Crystal record: SnMoSe4 (I41md)

SnMoSe4 was derived from SnMoO4 (I41md; itself a constructed crystal) by replacing O by Se.

Method
VASP relaxed the cell in r2SCAN, with PBE PAW potentials (Se, Mo_sv, Sn_d), a 520 eV cutoff, Gaussian smearing of 0.1 eV. A copy was also relaxed with PBEsol (VASP).

Computing times, on virtual CPUs of a shared Intel Xeon server
Method | k-points | One run
r2SCAN (VASP) | 5×5×5 | not given
r2SCAN (GPAW) | 5×5×5 | 36 min on 8 CPUs
PBEsol (VASP) | 5×5×5 | not given
revTPSS (VASP) | 5×5×5 | not given
mBEEF (VASP) | 5×5×5 | not given
HSE06 (VASP) | 6×6×6 | not given
PBEsol+DMFT (w2dynamics) | 6×6×6 | not given
One run is the wall time to compute the 12-atom cell from scratch, at fixed geometry with those k-points, plus any analysis of its bands, orbitals and charges, which differs between methods. HSE06 (VASP) takes its exact exchange from every second k-point along each axis. DMFT's k-points and times are for primitive cells, which can have fewer atoms, and one run covers its bands and all the iterations of its loop.

A machine-learned potential finds that this structure, once disturbed, distorts and gains at least 62 meV per atom.

Structure
The crystal is tetragonal (I41md). Its primitive cell in fractional coordinates:
a, b, c = 7.36, 7.36, 7.36 Å; α, β, γ = 106.86°, 106.86°, 114.82°
Se 0.2078 0.021 0.1868
Se 0.771 0.0842 0.3132
Se 0.8342 0.021 0.8132
Se 0.771 0.4578 0.6868
Se 0.6711 0.4782 0.1929
Se 0.2282 0.5353 0.3071
Se 0.2853 0.4782 0.8071
Se 0.2282 0.9211 0.6929
Mo 0.2505 0.2505 0
Mo 0.0005 0.5005 0.5
Sn 0.7499 0.7499 0
Sn 0.4999 0.9999 0.5

Sn has 6 Se at 2.70 to 2.75 Å; Mo has 6 Se at 2.45 to 2.70 Å.

Properties
Property | Method and value
Formation energy (eV/atom) | r2SCAN gives −0.273, PBEsol gives −0.209
Volume per atom (Å³) | r2SCAN gives 25.41, PBEsol gives 24.82

It has no band gap in r2SCAN. Dynamical mean-field theory (PBEsol+DMFT in w2dynamics; U = 3.7 eV and J = 0.53 eV on Mo d; a static U of 3 eV on Se p) describes the paramagnet at 600 K. Such results depend on U and J, and some true Mott insulators stay metals. The paramagnet is a metal whose quasiparticles are damped, so its mass enhancement is rough. It has a mass enhancement of 1.4 and no large unscreened d moment.